Computed properties of WPd3Rh5 (Imm2)

This crystal was modelled from MoPd8 (I4/mmm; itself a constructed crystal) by replacing 62.5% of the Pd by Rh in an ordered pattern, then replacing Mo by W.

How was it computed?
Our DFT code relaxed the cell in r2SCAN, with our DFT code's soft PAW datasets, plane waves to 500 eV, Gaussian smearing of 0.1 eV. That geometry also served for the hybrid HSEsol (our DFT code). A copy was also relaxed with the hybrid HSE06 (our DFT code) and the machine-learned potential SevenNet-l3i5.

Computing times, on virtual CPUs of a shared AMD EPYC server
Method | k-points | One run
r2SCAN (our DFT code) | 9×9×9 | 3.7 min on 1 CPU
r2SCAN (GPAW) | 9×9×9 | not given
MS-PBEl (VASP) | 9×9×9 | not given
r2SCAN+rVV10 (our DFT code) | 9×9×9 | 2 min on 1 CPU
HSEsol (our DFT code) | 9×9×9 | 90 s on 16 CPUs
HSE06 (our DFT code) | 9×9×9 | 90 s on 16 CPUs
SevenNet-l3i5 | n/a | under 1 s on 1 CPU
One run is the wall time to compute the 9-atom cell from scratch, at fixed geometry with those k-points, plus any analysis of its bands, orbitals and charges, which differs between methods.

HSE06 tends to make a metal's bands too wide and its moments too large, so a GGA is often nearer to measurement. HSEsol tends to make a metal's bands too wide and its moments too large, so a GGA is often nearer to measurement. HSEsol is HSE06's screened hybrid on PBEsol in place of PBE. The density of states is a broadened average over interpolated bands, and can be 20% or more from the value at the Fermi level itself.

Where are the atoms?
The crystal is orthorhombic, Imm2 (No. 44), with a = 3.832 Å, b = 8.188 Å, c = 8.161 Å. Its sites are W 2a (0, 0, 0.005); Rh 4d (0, 0.338, 0.660), 2a (0, 0, 0.668), 4d (0, 0.329, 0.003); Pd 4d (0, 0.336, 0.335), 2a (0, 0, 0.332).

What does the calculation predict?
Property | r2SCAN | HSE06 | SevenNet-l3i5 | HSEsol
Formation energy (eV/atom) | −0.083 | −0.124 | −0.073 | n/a
Volume per atom (Å³) | 14.23 | 14.05 | 14.82 | n/a
Bulk modulus (GPa) | n/a | n/a | 239 | n/a
Density of states at E_F (states/eV per atom) | 0.95 | 0.65 | n/a | 0.66

It has no band gap in r2SCAN, and the states at the Fermi level are mainly Rh d and Pd d. It has none in HSEsol or HSE06 either.

What is known of its stability?
At 0 K, SevenNet-l3i5 finds no imaginary vibration in a supercell of 72 atoms.